Relaxed structures from a DFT study of HNMe2 adsorbed on amorphous SiO2 with 4.1 F per nm²

They can include metastable forms and reference structures, such as a clean host or a free molecule. Learned potentials proposed many of the starting structures, and made any amorphous part.

A slab (C2F6H13NO54Si29), relaxed in r2SCAN+rVV10 with the first 34 atoms held:
105
Lattice="12.0481 0 0 -0.1842 12.0409 0 0 0 31" pbc="T T F"
H 6.495 8.504 5
H 1.397 2.37 5.221
H 5.891 4.253 5.189
H 11.44 11.547 5.236
O 0.269 11.591 5.618
O 0.771 2.226 5.933
O 8.161 3.645 6.092
H 10.633 4.226 6.212
Si 6.606 3.958 6.436
Si 6.571 8.685 6.449
Si 0.771 0.764 6.654
O 7.192 10.182 6.744
H 2.94 4.14 6.884
Si 9.444 3.98 7.027
O 5.941 2.668 7.147
O 7.549 7.546 7.092
O 5.076 8.57 7.086
O 2.237 0.405 7.21
O 6.488 5.182 7.481
O 9.145 0.083 7.704
O 11.695 0.874 7.784
O 9.067 5.368 7.81
O 3.884 10.753 7.875
O 9.703 2.679 7.951
Si 7.654 6.183 7.968
Si 7.948 10.878 8
Si 3.326 0.06 8.346
Si 10.2 1.178 8.301
Si 4.285 9.267 8.312
O 8.806 9.659 8.647
O 2.967 8.441 8.835
O 6.863 11.426 9.101
O 5.329 9.28 9.562
O 2.308 11.819 9.685
Si 2.989 4.302 8.335
O 2.961 5.892 8.508
O 4.469 1.165 8.656
Si 5.347 2.521 8.658
O 4.364 3.75 8.982
O 1.777 3.592 9.145
O 7.261 6.481 9.498
Si 2.827 7.04 9.606
O 6.514 2.629 9.794
O 10.332 1.083 9.901
Si 9.21 9.458 10.225
O 1.393 6.871 10.34
O 11.679 3.295 10.521
O 10.704 9.925 10.55
O 4.117 7.043 10.605
Si 1.245 3.334 10.656
O 8.972 7.944 10.741
Si 7.12 11.477 10.705
O 9.021 3.168 10.775
Si 10.435 2.352 10.909
Si 7.618 7.081 10.942
Si 4.952 8.414 10.922
Si 7.586 2.433 10.986
Si 1.992 0.299 11.128
O 7.94 0.863 11.057
O 8.191 10.359 11.093
O 1.879 1.931 11.2
O 0.359 11.718 11.391
O 6.383 7.967 11.537
O 1.611 4.606 11.626
O 5.879 11.306 11.737
Si 1.087 6.155 11.766
O 3.96 9.283 11.851
Si 11.478 10.486 11.869
O 7.873 5.854 11.96
O 2.834 11.728 12.226
O 11.575 6.156 12.259
O 10.74 1.796 12.385
O 7.074 2.775 12.493
O 0.276 9.261 12.452
O 1.825 7.095 12.869
Si 3.342 10.346 12.911
O 10.402 11.201 12.894
Si 10.299 0.661 13.437
Si 8.398 5.577 13.443
Si 5.92 11.33 13.375
F 9.111 4.172 13.526
Si 1.162 8.414 13.642
O 8.768 1.007 13.823
Si 7.401 1.867 13.814
Si 11.11 6.527 13.783
O 2.229 9.655 13.831
O 9.507 6.655 13.877
F 7.121 10.447 13.878
O 4.549 10.718 13.924
O 6.221 0.779 13.952
H 3.718 6.912 14.436
O 11.799 7.855 14.36
F 7.202 5.611 14.451
F 11.162 0.847 14.741
F 11.578 5.325 14.71
F 7.336 2.8 15.072
C 3.482 7.503 15.318
H 3.98 8.469 15.254
N 2.021 7.723 15.382
H 1.576 6.817 15.509
H 3.828 6.982 16.212
H 2.111 9.543 16.413
H 0.588 8.648 16.616
C 1.67 8.558 16.551
H 2.058 8.117 17.472

A slab (C2F6H13NO54Si29), relaxed in r2SCAN+rVV10 with the first 34 atoms held:
105
Lattice="12.0481 0 0 -0.1842 12.0409 0 0 0 31" pbc="T T F"
H 6.495 8.504 5
H 1.397 2.37 5.221
H 5.891 4.253 5.189
H 11.44 11.547 5.236
O 0.269 11.591 5.618
O 0.771 2.226 5.933
O 8.161 3.645 6.092
H 10.633 4.226 6.212
Si 6.606 3.958 6.436
Si 6.571 8.685 6.449
Si 0.771 0.764 6.654
O 7.192 10.182 6.744
H 2.94 4.14 6.884
Si 9.444 3.98 7.027
O 5.941 2.668 7.147
O 7.549 7.546 7.092
O 5.076 8.57 7.086
O 2.237 0.405 7.21
O 6.488 5.182 7.481
O 9.145 0.083 7.704
O 11.695 0.874 7.784
O 9.067 5.368 7.81
O 3.884 10.753 7.875
O 9.703 2.679 7.951
Si 7.654 6.183 7.968
Si 7.948 10.878 8
Si 3.326 0.06 8.346
Si 10.2 1.178 8.301
Si 4.285 9.267 8.312
O 8.806 9.659 8.647
O 2.967 8.441 8.835
O 6.863 11.426 9.101
O 5.329 9.28 9.562
O 2.308 11.819 9.685
Si 3 4.298 8.337
O 2.965 5.891 8.477
O 4.463 1.169 8.657
Si 5.349 2.519 8.654
O 4.384 3.76 8.981
O 1.814 3.576 9.174
O 7.293 6.458 9.511
Si 2.839 7.028 9.589
O 6.533 2.603 9.768
O 10.358 1.121 9.906
Si 9.182 9.46 10.222
O 1.413 6.842 10.329
O 10.662 9.993 10.526
O 11.725 3.322 10.556
O 4.146 7.012 10.566
Si 1.298 3.345 10.699
O 9.002 7.943 10.737
Si 7.108 11.487 10.707
O 9.02 3.19 10.762
Si 10.452 2.405 10.904
Si 4.982 8.375 10.902
Si 7.594 2.431 10.97
Si 7.657 7.064 10.95
Si 1.994 0.271 11.144
O 7.967 0.861 11.063
O 8.142 10.331 11.094
O 1.896 1.908 11.234
O 0.343 11.717 11.424
O 6.412 7.942 11.523
O 1.714 4.622 11.647
O 5.853 11.353 11.725
Si 1.151 6.179 11.796
O 4.011 9.248 11.832
Si 11.347 10.581 11.867
O 7.946 5.874 11.996
O 2.78 11.615 12.246
O 11.638 6.014 12.271
O 10.708 1.888 12.407
O 7.018 2.789 12.447
O -0.036 9.322 12.613
O 1.752 7.272 12.828
O 10.252 11.327 12.833
Si 3.355 10.24 12.917
Si 10.21 0.771 13.44
Si 5.887 11.36 13.363
Si 8.437 5.581 13.488
F 9.013 4.114 13.572
Si 0.93 8.534 13.686
Si 7.301 1.938 13.809
Si 11.234 6.224 13.834
O 2.286 9.472 13.82
O 6.156 0.812 13.939
O 8.707 1.138 13.881
O 9.647 6.537 13.938
F 7.131 10.528 13.856
O 4.546 10.692 13.918
F 7.244 5.729 14.487
O 0 7.422 14.518
F 11.535 4.894 14.628
F 11.114 0.841 14.735
H 10.315 9.711 14.703
H 0.496 10.697 14.927
F 7.151 2.888 15.044
N 0.307 9.753 15.259
C 10.918 9.683 15.607
H 10.732 8.747 16.126
H 2.174 9.721 16.24
H 10.649 10.522 16.251
C 1.127 9.549 16.475
H 0.99 8.521 16.809
H 0.812 10.227 17.27
